Relaxed structures from a DFT study of the step F* + H* → HF (earlier: HF dissociates at a bond to H) on bare Ru(0001)

They can include metastable forms, forms that only their symmetry keeps from distorting, and reference structures, such as a clean host or a free molecule. Many lattices were held, and may come from another functional. Learned potentials proposed many of the starting structures, and made any amorphous part.

A slab (1 F, 1 H and 64 Ru atoms), relaxed in r2SCAN+rVV10 with the first 32 atoms held:
66
Lattice="10.788 0 0 -5.394 9.3427 0 0 0 18" pbc="T T F"
Ru 0 1.557 4.75
Ru 2.697 1.557 4.75
Ru 5.394 1.557 4.75
Ru 8.091 1.557 4.75
Ru -1.348 3.893 4.75
Ru 1.348 3.893 4.75
Ru 4.045 3.893 4.75
Ru 6.743 3.893 4.75
Ru -2.697 6.228 4.75
Ru 0 6.228 4.75
Ru 2.697 6.228 4.75
Ru 5.394 6.228 4.75
Ru -4.045 8.564 4.75
Ru -1.348 8.564 4.75
Ru 1.348 8.564 4.75
Ru 4.045 8.564 4.75
Ru 1.348 0.779 6.876
Ru 4.045 0.779 6.876
Ru 6.743 0.779 6.876
Ru 9.44 0.779 6.876
Ru 0 3.114 6.876
Ru 2.697 3.114 6.876
Ru 5.394 3.114 6.876
Ru 8.091 3.114 6.876
Ru -1.348 5.45 6.876
Ru 1.348 5.45 6.876
Ru 4.045 5.45 6.876
Ru 6.743 5.45 6.876
Ru -2.697 7.786 6.876
Ru 0 7.786 6.876
Ru 2.697 7.786 6.876
Ru 5.394 7.786 6.876
Ru 8.098 1.549 9.016
Ru 0.005 1.554 9.002
Ru 2.707 1.552 9.005
Ru 5.405 1.553 8.998
Ru -1.335 3.885 8.987
Ru 1.355 3.884 8.993
Ru 4.055 3.888 8.999
Ru 6.746 3.886 8.99
Ru -2.689 6.23 8.989
Ru 0.01 6.227 9.024
Ru 2.705 6.221 9.008
Ru 5.401 6.226 9.013
Ru -4.036 8.558 9.006
Ru -1.344 8.56 8.991
Ru 1.353 8.561 9.009
Ru 4.061 8.564 8.996
Ru 4.05 0.779 11.049
Ru 9.449 0.766 11.048
Ru 0.031 3.096 11.043
Ru 2.701 3.113 11.049
Ru 5.369 3.094 11.043
Ru 8.095 3.126 11.048
Ru -1.367 5.433 11.047
Ru 4.05 5.441 11.048
Ru -2.689 7.817 11.044
Ru 5.392 7.791 11.047
Ru 1.355 0.779 11.052
Ru 6.741 0.777 11.05
Ru 1.369 5.431 11.067
Ru 6.759 5.44 11.051
Ru -0.001 7.801 11.071
Ru 2.719 7.79 11.07
H 1.354 7.01 12.135
F 8.084 4.678 12.691

A slab (1 F, 1 H and 64 Ru atoms), relaxed in rev-vdW-DF2 with the first 32 atoms held:
66
Lattice="10.788 0 0 -5.394 9.3427 0 0 0 18" pbc="T T F"
Ru 0 1.557 4.75
Ru 2.697 1.557 4.75
Ru 5.394 1.557 4.75
Ru 8.091 1.557 4.75
Ru -1.348 3.893 4.75
Ru 1.348 3.893 4.75
Ru 4.045 3.893 4.75
Ru 6.743 3.893 4.75
Ru -2.697 6.228 4.75
Ru 0 6.228 4.75
Ru 2.697 6.228 4.75
Ru 5.394 6.228 4.75
Ru -4.045 8.564 4.75
Ru -1.348 8.564 4.75
Ru 1.348 8.564 4.75
Ru 4.045 8.564 4.75
Ru 1.348 0.779 6.876
Ru 4.045 0.779 6.876
Ru 6.743 0.779 6.876
Ru 9.44 0.779 6.876
Ru 0 3.114 6.876
Ru 2.697 3.114 6.876
Ru 5.394 3.114 6.876
Ru 8.091 3.114 6.876
Ru -1.348 5.45 6.876
Ru 1.348 5.45 6.876
Ru 4.045 5.45 6.876
Ru 6.743 5.45 6.876
Ru -2.697 7.786 6.876
Ru 0 7.786 6.876
Ru 2.697 7.786 6.876
Ru 5.394 7.786 6.876
Ru 0.004 1.556 9.007
Ru 2.705 1.554 9.011
Ru 5.403 1.554 9.003
Ru 8.096 1.551 9.022
Ru -1.337 3.886 8.994
Ru 1.353 3.885 8.999
Ru 4.053 3.889 9.004
Ru 6.744 3.887 8.996
Ru -2.691 6.231 8.994
Ru 0.007 6.227 9.029
Ru 2.703 6.222 9.012
Ru 5.399 6.226 9.018
Ru -4.037 8.558 9.011
Ru -1.346 8.561 8.996
Ru 1.352 8.562 9.013
Ru 4.059 8.565 9.001
Ru 1.353 0.778 11.067
Ru 4.05 0.779 11.065
Ru 6.74 0.779 11.067
Ru 9.447 0.768 11.064
Ru 0.029 3.098 11.059
Ru 2.7 3.115 11.065
Ru 5.368 3.095 11.059
Ru 8.093 3.122 11.064
Ru -1.364 5.437 11.063
Ru 1.365 5.431 11.082
Ru 4.05 5.441 11.064
Ru 6.753 5.444 11.067
Ru -2.69 7.816 11.06
Ru -0.005 7.8 11.085
Ru 2.718 7.791 11.084
Ru 5.391 7.791 11.063
H 1.35 7.011 12.168
F 8.082 4.679 12.717

A slab (1 F, 1 H and 64 Ru atoms), relaxed in PBEsol with the first 32 atoms held:
66
Lattice="10.788 0 0 -5.394 9.3427 0 0 0 18" pbc="T T F"
Ru 0 1.557 4.75
Ru 2.697 1.557 4.75
Ru 5.394 1.557 4.75
Ru 8.091 1.557 4.75
Ru -1.348 3.893 4.75
Ru 1.348 3.893 4.75
Ru 4.045 3.893 4.75
Ru 6.743 3.893 4.75
Ru -2.697 6.228 4.75
Ru 0 6.228 4.75
Ru 2.697 6.228 4.75
Ru 5.394 6.228 4.75
Ru -4.045 8.564 4.75
Ru -1.348 8.564 4.75
Ru 1.348 8.564 4.75
Ru 4.045 8.564 4.75
Ru 1.348 0.779 6.876
Ru 4.045 0.779 6.876
Ru 6.743 0.779 6.876
Ru 9.44 0.779 6.876
Ru 0 3.114 6.876
Ru 2.697 3.114 6.876
Ru 5.394 3.114 6.876
Ru 8.091 3.114 6.876
Ru -1.348 5.45 6.876
Ru 1.348 5.45 6.876
Ru 4.045 5.45 6.876
Ru 6.743 5.45 6.876
Ru -2.697 7.786 6.876
Ru 0 7.786 6.876
Ru 2.697 7.786 6.876
Ru 5.394 7.786 6.876
Ru 0.005 1.555 8.983
Ru 2.706 1.553 8.985
Ru 5.405 1.553 8.979
Ru 8.098 1.55 8.997
Ru -1.335 3.886 8.969
Ru 1.354 3.885 8.975
Ru 4.055 3.888 8.98
Ru 6.744 3.886 8.971
Ru -2.69 6.232 8.97
Ru 0.009 6.227 9.004
Ru 2.704 6.221 8.988
Ru 5.401 6.226 8.994
Ru -4.036 8.558 8.987
Ru -1.346 8.561 8.972
Ru 1.353 8.562 8.989
Ru 4.06 8.564 8.977
Ru 1.353 0.778 11.015
Ru 4.05 0.78 11.013
Ru 6.739 0.777 11.015
Ru 9.449 0.767 11.013
Ru 0.031 3.096 11.008
Ru 2.7 3.114 11.013
Ru 5.367 3.093 11.007
Ru 8.094 3.13 11.011
Ru -1.37 5.433 11.012
Ru 1.368 5.434 11.031
Ru 4.048 5.441 11.013
Ru 6.761 5.439 11.016
Ru -2.69 7.819 11.009
Ru 0 7.801 11.034
Ru 2.715 7.789 11.032
Ru 5.39 7.792 11.012
H 1.35 7.012 12.094
F 8.079 4.681 12.641
